Relaxed structures: Pm-3n Cr3Si(100) on Pm-3n Mo3Ge(100)

5 cells of Cr3Si(100) on 4 of Mo3Ge(100), with [02-1] along [010]; the film is strained by −1.2% and −1.2% in the plane and +0.7% along its normal. The learned potential PET-MAD placed the film on the substrate, for up to three pairs of terminations. DFT then relaxed up to 6 Å on each side of the interface, with the rest of the substrate held and the rest of the film rigid, and the same atoms of each slab alone.

The interface (90 Cr, 20 Ge, 60 Mo and 30 Si atoms), relaxed in r2SCAN+rVV10:
200
Lattice="9.8635 0 0 0 9.8635 0 0 0 38.4" pbc="T T F"
Ge 2.466 2.467 7.066
Ge 7.398 2.467 7.066
Ge 2.466 7.399 7.066
Ge 7.398 7.399 7.066
Mo 3.692 0.001 7.278
Mo 8.624 0.001 7.278
Mo 1.244 4.929 7.282
Mo 3.692 4.933 7.278
Mo 6.176 4.929 7.282
Mo 8.624 4.933 7.278
Mo 1.244 9.861 7.282
Mo 6.176 9.861 7.282
Mo 0.002 2.466 8.071
Mo 4.934 2.466 8.071
Mo 0.002 7.397 8.071
Mo 4.934 7.397 8.071
Mo 2.467 1.24 9.495
Mo 7.399 1.24 9.495
Mo 2.467 3.697 9.496
Mo 7.398 3.697 9.496
Mo 2.467 6.171 9.495
Mo 7.399 6.171 9.495
Mo 2.467 8.629 9.496
Mo 7.398 8.629 9.496
Ge 0.002 0.001 9.555
Ge 4.934 0.001 9.555
Ge 0.002 4.932 9.555
Ge 4.934 4.932 9.555
Mo 0 2.466 10.629
Mo 4.931 2.466 10.629
Mo 0 7.398 10.629
Mo 4.931 7.398 10.629
Mo 1.233 0 11.913
Mo 3.699 0 11.913
Mo 6.165 0 11.913
Mo 8.631 0 11.913
Ge 2.466 2.466 11.913
Ge 7.398 2.466 11.913
Mo 1.233 4.932 11.913
Mo 3.699 4.932 11.913
Mo 6.165 4.932 11.913
Mo 8.631 4.932 11.913
Ge 2.466 7.398 11.913
Ge 7.398 7.398 11.913
Mo 0.003 2.462 13.13
Mo 4.94 2.488 13.113
Mo 9.861 7.398 13.12
Mo 4.923 7.385 13.215
Mo 7.394 1.231 14.348
Mo 7.381 6.141 14.337
Mo 2.466 8.648 14.34
Mo 7.392 8.634 14.332
Mo 2.464 1.265 14.357
Mo 2.49 3.702 14.384
Mo 7.398 3.696 14.362
Ge 9.855 4.924 14.367
Ge 4.918 4.975 14.445
Mo 2.466 6.163 14.395
Ge 4.985 9.846 14.352
Ge 0.013 9.855 14.367
Mo 4.95 2.502 15.538
Mo 9.826 7.394 15.548
Mo 0.029 2.431 15.564
Mo 4.88 7.434 15.78
Mo 3.687 0.131 16.614
Ge 7.397 7.41 16.666
Mo 1.274 0.017 16.824
Ge 7.424 2.363 16.79
Mo 1.186 4.871 16.814
Ge 2.249 7.349 16.791
Mo 8.626 9.852 16.79
Mo 6.192 4.92 16.891
Mo 8.603 4.86 16.852
Ge 2.474 2.542 17.045
Mo 3.713 5.006 17.033
Mo 6.119 9.842 17.074
Mo 5.107 2.64 17.998
Mo 9.798 2.355 18.076
Mo 9.635 7.25 18.078
Mo 4.044 8.076 18.378
Cr 6.034 6.97 18.608
Cr 3.616 1.095 18.95
Cr 7.563 3.586 18.984
Cr 1.924 5.74 18.967
Cr 9.531 9.56 19.037
Cr 7.56 1.024 19.588
Si 9.668 4.588 19.668
Cr 5.69 4.933 19.907
Cr 5.608 0.007 20.044
Cr 3.655 3.989 20.017
Si 7.628 8.44 19.992
Si 1.575 0.63 20.102
Cr 1.694 3.068 20.127
Cr 7.674 5.942 20.099
Si 3.747 6.443 20.225
Cr 1.698 8.014 20.191
Cr 9.513 2.102 20.343
Si 5.681 2.482 20.315
Cr 9.601 6.975 20.353
Cr 3.522 8.999 20.471
Cr 5.663 7.505 21.111
Cr 3.627 1.531 21.247
Cr 7.664 3.528 21.234
Cr 1.671 5.503 21.232
Cr 9.54 9.474 21.302
Si 2.68 3.536 22.348
Si 6.596 5.503 22.297
Cr 7.131 9.427 22.329
Cr 6.13 1.532 22.425
Cr 1.181 1.585 22.416
Si 8.552 1.554 22.437
Cr 5.137 3.535 22.411
Cr 0.203 3.564 22.375
Cr 4.154 5.487 22.396
Cr 9.079 5.483 22.376
Si 0.737 7.485 22.449
Cr 3.179 7.489 22.435
Cr 8.093 7.459 22.379
Cr 2.154 9.48 22.445
Si 4.691 9.457 22.448
Cr 3.652 1.576 23.512
Cr 7.59 3.548 23.514
Cr 1.696 5.491 23.512
Cr 5.64 7.457 23.464
Cr 9.565 9.447 23.538
Cr 5.625 0.079 24.649
Si 1.684 0.572 24.647
Cr 7.606 1.067 24.646
Cr 9.571 2.051 24.649
Si 5.629 2.545 24.647
Cr 1.687 3.039 24.646
Cr 3.653 4.024 24.649
Si 9.575 4.518 24.647
Cr 5.633 5.012 24.646
Cr 7.598 5.997 24.649
Si 3.657 6.491 24.647
Cr 9.578 6.985 24.646
Cr 1.68 7.969 24.649
Si 7.602 8.463 24.647
Cr 3.66 8.957 24.646
Cr 3.657 1.561 25.771
Cr 7.602 3.533 25.771
Cr 1.684 5.506 25.771
Cr 5.629 7.479 25.771
Cr 9.575 9.451 25.771
Cr 1.188 1.566 26.88
Cr 6.125 1.554 26.88
Si 8.588 1.561 26.883
Cr 0.206 3.527 26.88
Si 2.67 3.533 26.883
Cr 5.134 3.538 26.88
Cr 4.152 5.5 26.88
Si 6.615 5.506 26.883
Cr 9.079 5.511 26.88
Si 0.697 7.479 26.883
Cr 3.161 7.484 26.88
Cr 8.097 7.472 26.88
Cr 2.179 9.445 26.88
Si 4.643 9.451 26.883
Cr 7.106 9.457 26.88
Cr 3.657 1.56 28.033
Cr 7.602 3.533 28.033
Cr 1.684 5.506 28.033
Cr 5.629 7.478 28.033
Cr 9.575 9.451 28.033
Cr 5.603 0.067 29.123
Si 1.684 0.574 29.073
Cr 7.627 1.079 29.122
Cr 9.549 2.04 29.123
Si 5.63 2.547 29.073
Cr 1.709 3.052 29.122
Cr 3.631 4.013 29.123
Si 9.575 4.519 29.073
Cr 5.654 5.024 29.122
Cr 7.576 5.985 29.123
Si 3.657 6.492 29.073
Cr 9.6 6.997 29.122
Cr 1.658 7.958 29.123
Si 7.602 8.465 29.073
Cr 3.682 8.97 29.122
Cr 3.658 1.56 30.403
Cr 7.604 3.533 30.403
Cr 1.686 5.506 30.403
Cr 5.631 7.478 30.403
Cr 9.576 9.451 30.403
Cr 6.144 1.51 31.181
Cr 1.166 1.603 31.183
Cr 0.226 3.482 31.181
Cr 5.111 3.575 31.183
Cr 4.172 5.455 31.181
Cr 9.057 5.548 31.183
Cr 8.117 7.428 31.181
Cr 3.139 7.521 31.183
Cr 2.199 9.4 31.181
Cr 7.084 9.493 31.183
Si 8.587 1.559 31.429
Si 2.669 3.532 31.429
Si 6.614 5.505 31.429
Si 0.696 7.477 31.429
Si 4.641 9.45 31.429

The strained slab of Pm-3n Cr3Si(100) alone (90 Cr and 30 Si atoms), relaxed in r2SCAN+rVV10:
120
Lattice="9.8635 0 0 0 9.8635 0 0 0 25.6" pbc="T T F"
Cr 3.658 1.494 6.678
Cr 7.574 3.522 6.676
Cr 1.653 5.497 6.676
Cr 5.596 7.479 6.678
Cr 9.57 9.393 6.676
Si 1.665 0.546 7.531
Si 5.615 2.512 7.532
Si 9.559 4.484 7.53
Si 3.639 6.459 7.533
Si 7.587 8.431 7.534
Cr 5.602 0.034 7.692
Cr 7.593 1.046 7.695
Cr 9.552 2.01 7.694
Cr 1.677 3.021 7.697
Cr 3.639 3.982 7.7
Cr 5.617 4.994 7.696
Cr 7.576 5.955 7.697
Cr 9.566 6.962 7.69
Cr 1.661 7.93 7.695
Cr 3.648 8.941 7.692
Cr 3.641 1.528 8.747
Cr 7.585 3.501 8.742
Cr 1.667 5.476 8.746
Cr 5.611 7.448 8.747
Cr 9.558 9.42 8.742
Cr 1.18 1.521 9.863
Cr 6.101 1.538 9.864
Si 8.573 1.529 9.909
Cr 0.182 3.511 9.863
Si 2.654 3.503 9.911
Cr 5.125 3.492 9.864
Cr 4.128 5.484 9.864
Si 6.599 5.472 9.912
Cr 9.07 5.465 9.864
Si 0.678 7.448 9.91
Cr 3.151 7.438 9.865
Cr 8.072 7.456 9.865
Cr 2.154 9.43 9.866
Si 4.627 9.42 9.912
Cr 7.098 9.412 9.864
Cr 3.64 1.53 11.047
Cr 7.586 3.5 11.048
Cr 1.667 5.475 11.047
Cr 5.613 7.447 11.046
Cr 9.557 9.421 11.047
Cr 5.608 0.049 12.142
Si 1.667 0.542 12.14
Cr 7.589 1.036 12.139
Cr 9.554 2.021 12.142
Si 5.612 2.515 12.14
Cr 1.671 3.009 12.139
Cr 3.636 3.994 12.142
Si 9.558 4.488 12.14
Cr 5.616 4.982 12.139
Cr 7.581 5.967 12.142
Si 3.64 6.461 12.14
Cr 9.561 6.955 12.139
Cr 1.663 7.939 12.142
Si 7.585 8.433 12.14
Cr 3.643 8.927 12.139
Cr 3.64 1.531 13.263
Cr 7.585 3.503 13.263
Cr 1.667 5.476 13.263
Cr 5.612 7.449 13.263
Cr 9.558 9.421 13.263
Cr 1.171 1.536 14.373
Cr 6.108 1.524 14.373
Si 8.571 1.531 14.376
Cr 0.189 3.497 14.373
Si 2.653 3.503 14.376
Cr 5.117 3.508 14.373
Cr 4.135 5.47 14.373
Si 6.598 5.476 14.376
Cr 9.062 5.481 14.373
Si 0.68 7.449 14.376
Cr 8.08 7.442 14.373
Cr 3.144 7.454 14.373
Cr 2.162 9.415 14.373
Si 4.626 9.421 14.376
Cr 7.089 9.427 14.373
Cr 3.64 1.53 15.526
Cr 7.585 3.503 15.526
Cr 1.667 5.476 15.526
Cr 5.612 7.448 15.526
Cr 9.558 9.421 15.526
Cr 5.586 0.037 16.615
Si 1.667 0.544 16.565
Cr 7.61 1.049 16.614
Cr 9.532 2.01 16.615
Si 5.613 2.517 16.565
Cr 1.692 3.022 16.614
Cr 3.614 3.983 16.615
Si 9.558 4.489 16.565
Cr 5.637 4.995 16.614
Cr 7.559 5.955 16.615
Si 3.64 6.462 16.565
Cr 9.583 6.967 16.614
Cr 1.641 7.928 16.615
Si 7.585 8.435 16.565
Cr 3.665 8.94 16.614
Cr 3.641 1.53 17.895
Cr 7.587 3.503 17.895
Cr 1.669 5.476 17.895
Cr 5.614 7.448 17.895
Cr 9.559 9.421 17.895
Cr 6.127 1.48 18.674
Cr 1.149 1.573 18.676
Cr 0.209 3.452 18.674
Cr 5.094 3.545 18.676
Cr 4.155 5.425 18.674
Cr 9.04 5.518 18.676
Cr 8.1 7.398 18.674
Cr 3.122 7.491 18.676
Cr 2.182 9.37 18.674
Cr 7.067 9.463 18.676
Si 8.57 1.529 18.922
Si 2.652 3.502 18.922
Si 6.597 5.475 18.922
Si 0.679 7.447 18.922
Si 4.624 9.42 18.922

The interface (90 Cr, 20 Ge, 60 Mo and 30 Si atoms), relaxed in r2SCAN+rVV10:
200
Lattice="9.8635 0 0 0 9.8635 0 0 0 38.4" pbc="T T F"
Ge 2.466 2.467 7.02
Ge 7.398 2.467 7.02
Ge 2.466 7.399 7.02
Ge 7.398 7.399 7.02
Mo 3.692 0.001 7.232
Mo 8.624 0.001 7.232
Mo 1.244 4.929 7.235
Mo 3.692 4.933 7.232
Mo 6.176 4.929 7.235
Mo 8.624 4.933 7.232
Mo 1.244 9.861 7.235
Mo 6.176 9.861 7.235
Mo 0.002 2.466 8.025
Mo 4.934 2.466 8.025
Mo 0.002 7.397 8.025
Mo 4.934 7.397 8.025
Mo 2.467 1.24 9.449
Mo 7.399 1.24 9.449
Mo 2.467 3.697 9.45
Mo 7.398 3.697 9.45
Mo 2.467 6.171 9.449
Mo 7.399 6.171 9.449
Mo 2.467 8.629 9.45
Mo 7.398 8.629 9.45
Ge 0.002 0.001 9.509
Ge 4.934 0.001 9.509
Ge 0.002 4.932 9.509
Ge 4.934 4.932 9.509
Mo 0 2.466 10.583
Mo 4.931 2.466 10.583
Mo 0 7.398 10.583
Mo 4.931 7.398 10.583
Mo 1.233 0 11.866
Mo 3.699 0 11.866
Mo 6.165 0 11.866
Mo 8.631 0 11.866
Ge 2.466 2.466 11.866
Ge 7.398 2.466 11.866
Mo 1.233 4.932 11.866
Mo 3.699 4.932 11.866
Mo 6.165 4.932 11.866
Mo 8.631 4.932 11.866
Ge 2.466 7.398 11.866
Ge 7.398 7.398 11.866
Mo 4.905 2.478 13.072
Mo 9.85 2.508 13.129
Mo 0.027 7.386 13.071
Mo 4.946 7.356 13.128
Ge 9.837 0.051 14.274
Mo 2.443 1.241 14.284
Mo 7.38 1.242 14.261
Mo 7.383 3.703 14.322
Mo 7.413 6.161 14.322
Mo 2.488 8.623 14.284
Mo 7.416 8.621 14.261
Ge 4.958 9.812 14.274
Mo 2.44 3.696 14.366
Ge 4.924 4.881 14.409
Ge 0.009 4.982 14.41
Mo 2.493 6.167 14.366
Mo 4.733 2.375 15.499
Mo 0.2 7.489 15.499
Mo 9.831 2.605 15.605
Mo 4.965 7.259 15.605
Mo 1.285 0.21 16.574
Mo 3.644 9.655 16.572
Mo 8.666 0.291 16.739
Ge 6.941 2.133 16.678
Ge 7.855 7.729 16.677
Mo 6.128 9.57 16.739
Ge 2.297 2.567 16.931
Mo 6.212 4.509 16.853
Mo 8.585 5.353 16.854
Ge 2.637 7.296 16.931
Mo 3.738 4.873 17.04
Mo 1.196 4.99 17.042
Mo 4.65 1.629 17.988
Mo 0.283 8.231 17.987
Mo 8.739 3.008 18.055
Mo 6.057 6.853 18.055
Si 9.482 0.863 19.185
Cr 2.095 1.045 19.185
Cr 7.003 1.015 19.227
Si 7.398 4.93 19.245
Cr 2.84 8.815 19.184
Cr 7.795 8.845 19.227
Si 5.316 8.998 19.186
Cr 1.018 2.93 19.373
Cr 6.005 3.001 19.395
Si 3.42 3.092 19.436
Cr 4.949 4.911 19.399
Cr 9.848 4.95 19.399
Si 1.514 6.768 19.435
Cr 3.916 6.93 19.375
Cr 8.792 6.859 19.395
Cr 2.467 4.93 20.342
Cr 4.462 1.041 20.388
Cr 8.434 2.94 20.426
Cr 6.363 6.92 20.426
Cr 0.472 8.819 20.388
Cr 8.388 0.487 21.492
Cr 0.512 1.461 21.527
Cr 4.421 8.399 21.528
Cr 6.41 9.373 21.492
Si 2.467 9.862 21.48
Si 6.429 1.957 21.552
Cr 2.461 2.45 21.587
Cr 4.474 3.456 21.605
Si 0.514 3.944 21.577
Cr 6.426 4.441 21.576
Cr 8.371 5.419 21.576
Si 4.42 5.916 21.577
Cr 0.459 6.404 21.604
Cr 2.473 7.41 21.587
Si 8.368 7.903 21.552
Cr 4.433 0.986 22.635
Cr 2.467 4.93 22.637
Cr 0.501 8.874 22.635
Cr 8.396 2.95 22.657
Cr 6.401 6.91 22.658
Cr 1.977 0.974 23.792
Cr 6.909 0.985 23.794
Si 9.371 0.976 23.783
Cr 0.989 2.948 23.806
Si 3.455 2.958 23.809
Cr 5.925 2.955 23.807
Cr 0.001 4.926 23.81
Cr 4.933 4.934 23.81
Si 7.399 4.93 23.814
Si 1.48 6.903 23.809
Cr 3.945 6.912 23.806
Cr 8.873 6.905 23.807
Cr 2.957 8.886 23.792
Si 5.427 8.885 23.783
Cr 7.889 8.876 23.794
Cr 4.439 0.985 24.93
Cr 8.385 2.957 24.93
Cr 2.467 4.93 24.93
Cr 6.412 6.903 24.93
Cr 0.494 8.876 24.93
Cr 8.389 0.492 26.052
Cr 0.491 1.477 26.055
Si 6.413 1.97 26.054
Cr 2.471 2.465 26.052
Cr 4.436 3.449 26.055
Si 0.495 3.943 26.054
Cr 6.417 4.437 26.052
Cr 8.382 5.422 26.055
Si 4.44 5.916 26.054
Cr 0.498 6.41 26.052
Cr 2.464 7.395 26.055
Si 8.386 7.889 26.054
Cr 4.444 8.383 26.052
Cr 6.409 9.367 26.055
Si 2.468 9.861 26.054
Cr 4.441 0.983 27.128
Cr 8.386 2.956 27.128
Cr 2.468 4.929 27.128
Cr 6.413 6.901 27.128
Cr 0.495 8.874 27.128
Cr 1.978 0.978 28.3
Cr 6.902 0.99 28.299
Si 9.372 0.984 28.262
Cr 0.984 2.963 28.299
Si 3.454 2.957 28.262
Cr 5.923 2.95 28.3
Cr 0.005 4.923 28.3
Cr 4.929 4.936 28.299
Si 7.4 4.93 28.262
Si 1.482 6.902 28.262
Cr 3.95 6.896 28.3
Cr 8.875 6.908 28.299
Cr 2.957 8.881 28.299
Si 5.427 8.875 28.262
Cr 7.896 8.868 28.3
Cr 4.44 0.984 29.454
Cr 8.385 2.957 29.454
Cr 2.467 4.929 29.454
Cr 6.413 6.902 29.454
Cr 0.495 8.875 29.454
Cr 8.465 0.533 30.514
Cr 0.411 1.436 30.517
Cr 2.547 2.506 30.514
Cr 4.356 3.409 30.517
Cr 6.493 4.478 30.514
Cr 8.302 5.381 30.517
Cr 0.575 6.451 30.514
Cr 2.384 7.354 30.517
Cr 4.52 8.424 30.514
Cr 6.329 9.327 30.517
Si 2.468 0 30.587
Si 6.414 1.972 30.587
Si 0.496 3.945 30.587
Si 4.441 5.918 30.587
Si 8.386 7.89 30.587
Cr 4.443 0.981 31.477
Cr 8.389 2.954 31.477
Cr 2.471 4.926 31.477
Cr 6.416 6.899 31.477
Cr 0.498 8.872 31.477

The strained slab of Pm-3n Cr3Si(100) alone (90 Cr and 30 Si atoms), relaxed in r2SCAN+rVV10:
120
Lattice="9.8635 0 0 0 9.8635 0 0 0 25.6" pbc="T T F"
Si 9.371 0.983 6.638
Si 3.453 2.956 6.638
Si 7.399 4.929 6.638
Si 1.481 6.901 6.638
Si 5.426 8.874 6.638
Cr 1.978 0.987 6.905
Cr 6.901 0.979 6.905
Cr 0.983 2.952 6.905
Cr 5.924 2.96 6.905
Cr 0.006 4.933 6.905
Cr 4.928 4.925 6.905
Cr 3.951 6.905 6.905
Cr 8.873 6.897 6.905
Cr 2.955 8.87 6.905
Cr 7.896 8.878 6.905
Cr 4.44 0.983 7.725
Cr 8.385 2.956 7.725
Cr 2.467 4.929 7.725
Cr 6.412 6.901 7.725
Cr 0.494 8.874 7.725
Cr 8.399 0.496 8.98
Cr 0.48 1.471 8.979
Si 6.412 1.97 9.032
Cr 2.481 2.469 8.98
Cr 4.426 3.443 8.979
Si 0.494 3.942 9.032
Cr 6.426 4.441 8.98
Cr 8.371 5.416 8.979
Si 4.439 5.915 9.032
Cr 0.508 6.414 8.98
Cr 2.453 7.389 8.979
Si 8.385 7.888 9.032
Cr 4.453 8.387 8.98
Cr 6.399 9.361 8.979
Si 2.467 9.861 9.032
Cr 4.439 0.983 10.05
Cr 8.385 2.956 10.05
Cr 2.467 4.929 10.05
Cr 6.412 6.902 10.05
Cr 0.494 8.874 10.05
Cr 1.974 0.978 11.247
Cr 6.905 0.988 11.247
Si 9.371 0.984 11.216
Cr 0.987 2.961 11.247
Si 3.453 2.956 11.216
Cr 5.919 2.951 11.247
Cr 0.001 4.924 11.247
Cr 4.933 4.934 11.247
Si 7.399 4.929 11.216
Si 1.481 6.902 11.216
Cr 3.947 6.896 11.247
Cr 8.878 6.907 11.247
Cr 2.96 8.879 11.247
Si 5.426 8.874 11.216
Cr 7.892 8.869 11.247
Cr 4.439 0.984 12.36
Cr 8.385 2.956 12.36
Cr 2.466 4.929 12.36
Cr 6.412 6.902 12.36
Cr 0.494 8.874 12.36
Cr 8.389 0.491 13.482
Cr 0.491 1.475 13.485
Si 6.413 1.969 13.483
Cr 2.471 2.463 13.482
Cr 4.436 3.448 13.485
Si 0.495 3.942 13.483
Cr 6.416 4.436 13.482
Cr 8.382 5.421 13.485
Si 4.44 5.915 13.483
Cr 0.498 6.409 13.482
Cr 2.463 7.394 13.485
Si 8.386 7.888 13.483
Cr 4.444 8.382 13.482
Cr 6.409 9.366 13.485
Si 2.467 9.86 13.483
Cr 4.441 0.982 14.558
Cr 8.386 2.955 14.558
Cr 2.468 4.928 14.558
Cr 6.413 6.9 14.558
Cr 0.495 8.873 14.558
Cr 1.978 0.977 15.73
Cr 6.902 0.989 15.728
Si 9.372 0.983 15.691
Cr 5.923 2.949 15.73
Cr 0.984 2.962 15.728
Si 3.454 2.956 15.691
Cr 0.005 4.922 15.73
Cr 4.929 4.934 15.728
Si 7.4 4.928 15.691
Si 1.482 6.901 15.691
Cr 3.95 6.895 15.73
Cr 8.875 6.907 15.728
Cr 2.957 8.88 15.728
Si 5.427 8.874 15.691
Cr 7.896 8.867 15.73
Cr 4.44 0.983 16.883
Cr 8.385 2.956 16.883
Cr 2.467 4.928 16.883
Cr 6.413 6.901 16.883
Cr 0.494 8.874 16.883
Cr 8.465 0.532 17.944
Cr 0.411 1.435 17.946
Cr 2.547 2.505 17.944
Cr 4.356 3.408 17.946
Cr 6.492 4.477 17.944
Cr 8.302 5.38 17.946
Cr 0.574 6.45 17.944
Cr 2.384 7.353 17.946
Cr 4.52 8.423 17.944
Cr 6.329 9.326 17.946
Si 6.414 1.971 18.016
Si 0.496 3.944 18.016
Si 4.441 5.917 18.016
Si 8.386 7.889 18.016
Si 2.468 9.862 18.016
Cr 4.443 0.98 18.906
Cr 8.389 2.953 18.906
Cr 2.471 4.925 18.906
Cr 6.416 6.898 18.906
Cr 0.498 8.871 18.906

The interface (90 Cr, 20 Ge, 60 Mo and 30 Si atoms), relaxed in r2SCAN+rVV10:
200
Lattice="9.8635 0 0 0 9.8635 0 0 0 38.4" pbc="T T F"
Mo 0.004 2.466 6.907
Mo 4.935 2.466 6.907
Mo 0.004 7.398 6.907
Mo 4.935 7.398 6.907
Ge 4.928 0.002 7.622
Ge 9.86 0.002 7.622
Ge 4.928 4.934 7.622
Ge 9.86 4.934 7.622
Mo 2.466 1.224 8.096
Mo 7.397 1.224 8.096
Mo 2.464 3.707 8.091
Mo 7.396 3.707 8.091
Mo 2.466 6.156 8.096
Mo 7.397 6.156 8.096
Mo 2.464 8.639 8.091
Mo 7.396 8.639 8.091
Mo 0.002 2.467 9.217
Mo 4.933 2.467 9.217
Mo 0.002 7.398 9.217
Mo 4.933 7.398 9.217
Mo 1.209 0.001 10.409
Mo 3.724 0 10.407
Mo 6.141 0.001 10.409
Mo 8.655 0 10.407
Mo 1.209 4.933 10.409
Mo 3.724 4.932 10.407
Mo 6.141 4.933 10.409
Mo 8.655 4.932 10.407
Ge 2.469 2.468 10.481
Ge 7.401 2.468 10.481
Ge 2.469 7.4 10.481
Ge 7.401 7.4 10.481
Mo 0.002 2.465 11.693
Mo 4.934 2.465 11.693
Mo 0.002 7.396 11.693
Mo 4.934 7.396 11.693
Ge 0 0 12.899
Ge 4.932 0 12.899
Mo 2.466 1.233 12.899
Mo 7.398 1.233 12.899
Mo 2.466 3.699 12.899
Mo 7.398 3.699 12.899
Ge 0 4.932 12.899
Ge 4.932 4.932 12.899
Mo 2.466 6.165 12.899
Mo 7.398 6.165 12.899
Mo 2.466 8.631 12.899
Mo 7.398 8.631 12.899
Mo 0.009 2.443 14.146
Mo 4.924 7.421 14.145
Mo 4.936 2.479 14.187
Mo 9.861 7.384 14.187
Mo 6.156 0.017 15.339
Ge 2.513 2.468 15.347
Ge 7.426 2.499 15.309
Mo 1.233 4.904 15.323
Mo 6.16 4.944 15.332
Mo 8.638 4.92 15.333
Mo 3.701 4.959 15.322
Ge 2.421 7.395 15.348
Ge 7.371 7.365 15.309
Mo 8.64 9.847 15.339
Mo 3.705 0.013 15.368
Mo 1.228 9.849 15.367
Mo 0.107 2.324 16.64
Mo 4.829 7.54 16.639
Mo 5.062 2.57 16.739
Mo 9.735 7.294 16.739
Mo 7.377 1.367 17.619
Mo 7.419 8.496 17.62
Mo 2.669 1.202 17.731
Mo 2.261 8.658 17.736
Mo 2.705 3.679 17.779
Mo 7.7 3.772 17.84
Ge 0.257 4.541 17.794
Ge 4.681 5.322 17.792
Mo 7.102 6.09 17.839
Mo 2.233 6.183 17.78
Ge 5.031 0.018 17.939
Ge 9.765 9.848 17.939
Cr 0.921 2.244 19.049
Cr 4.021 7.621 19.047
Cr 5.461 3.605 19.157
Cr 9.345 6.262 19.157
Cr 7.403 0.002 19.454
Cr 3.483 0.332 20.19
Cr 5.441 1.445 20.211
Si 3.377 2.837 20.152
Cr 1.459 4.534 20.212
Si 7.403 4.933 20.213
Cr 3.484 5.331 20.212
Si 1.566 7.028 20.153
Cr 9.366 8.421 20.207
Cr 1.46 9.533 20.192
Cr 7.386 2.487 20.346
Cr 9.338 3.518 20.324
Cr 5.468 6.348 20.323
Cr 7.421 7.378 20.347
Si 9.299 1.03 20.427
Si 5.507 8.836 20.426
Cr 1.451 2.006 21.363
Cr 5.416 3.906 21.372
Cr 9.39 5.96 21.372
Cr 3.492 7.86 21.362
Cr 7.403 0.001 21.57
Si 2.472 0.001 22.496
Cr 3.935 1.962 22.494
Si 6.391 1.984 22.54
Cr 2.961 3.945 22.473
Si 0.509 3.959 22.521
Cr 7.892 3.958 22.54
Cr 1.983 5.921 22.473
Si 4.435 5.907 22.521
Cr 6.915 5.908 22.54
Cr 1.008 7.904 22.494
Si 8.417 7.882 22.54
Cr 4.926 0.008 22.557
Cr 8.863 2.008 22.591
Cr 5.944 7.858 22.59
Cr 0.017 9.857 22.557
Cr 1.489 1.974 23.635
Cr 3.454 7.892 23.634
Cr 7.404 0.001 23.714
Cr 5.422 3.948 23.651
Cr 9.385 5.918 23.651
Cr 3.454 0.493 24.785
Si 9.376 0.987 24.783
Cr 5.434 1.481 24.781
Cr 7.4 2.466 24.785
Si 3.458 2.96 24.783
Cr 9.38 3.454 24.781
Cr 1.482 4.439 24.785
Si 7.404 4.932 24.783
Cr 3.462 5.426 24.781
Cr 5.427 6.411 24.785
Si 1.486 6.905 24.783
Cr 7.407 7.399 24.781
Cr 9.372 8.384 24.785
Si 5.431 8.878 24.783
Cr 1.489 9.372 24.781
Cr 7.404 0.003 25.906
Cr 1.486 1.975 25.906
Cr 5.431 3.948 25.906
Cr 9.376 5.921 25.906
Cr 3.458 7.893 25.906
Si 2.472 0.003 27.019
Cr 4.935 0.008 27.016
Cr 3.954 1.969 27.015
Si 6.417 1.975 27.019
Cr 8.881 1.98 27.016
Si 0.499 3.948 27.019
Cr 7.899 3.942 27.015
Cr 2.962 3.953 27.016
Cr 1.981 5.914 27.015
Si 4.444 5.921 27.019
Cr 6.908 5.926 27.016
Cr 0.99 7.898 27.016
Cr 5.926 7.887 27.015
Si 8.39 7.893 27.019
Cr 0.008 9.86 27.015
Cr 7.404 0.002 28.169
Cr 1.485 1.975 28.169
Cr 5.431 3.947 28.169
Cr 9.376 5.92 28.169
Cr 3.458 7.893 28.169
Si 9.377 0.989 29.208
Si 3.458 2.961 29.208
Si 7.404 4.934 29.208
Si 1.486 6.907 29.208
Si 5.431 8.879 29.208
Cr 3.432 0.482 29.258
Cr 5.456 1.494 29.257
Cr 7.378 2.455 29.258
Cr 9.401 3.466 29.257
Cr 1.46 4.427 29.258
Cr 3.483 5.439 29.257
Cr 5.405 6.4 29.258
Cr 7.429 7.412 29.257
Cr 9.35 8.373 29.258
Cr 1.511 9.384 29.257
Cr 7.405 0.002 30.538
Cr 1.487 1.975 30.538
Cr 5.433 3.947 30.538
Cr 9.378 5.92 30.538
Cr 3.46 7.893 30.538
Cr 4.913 0.044 31.319
Cr 3.973 1.924 31.317
Cr 8.858 2.017 31.319
Cr 7.919 3.897 31.317
Cr 2.94 3.99 31.319
Cr 2.001 5.87 31.317
Cr 6.886 5.963 31.319
Cr 5.946 7.842 31.317
Cr 0.968 7.935 31.319
Cr 0.028 9.815 31.317
Si 2.47 0.001 31.564
Si 6.416 1.974 31.564
Si 0.497 3.947 31.564
Si 4.443 5.919 31.564
Si 8.388 7.892 31.564
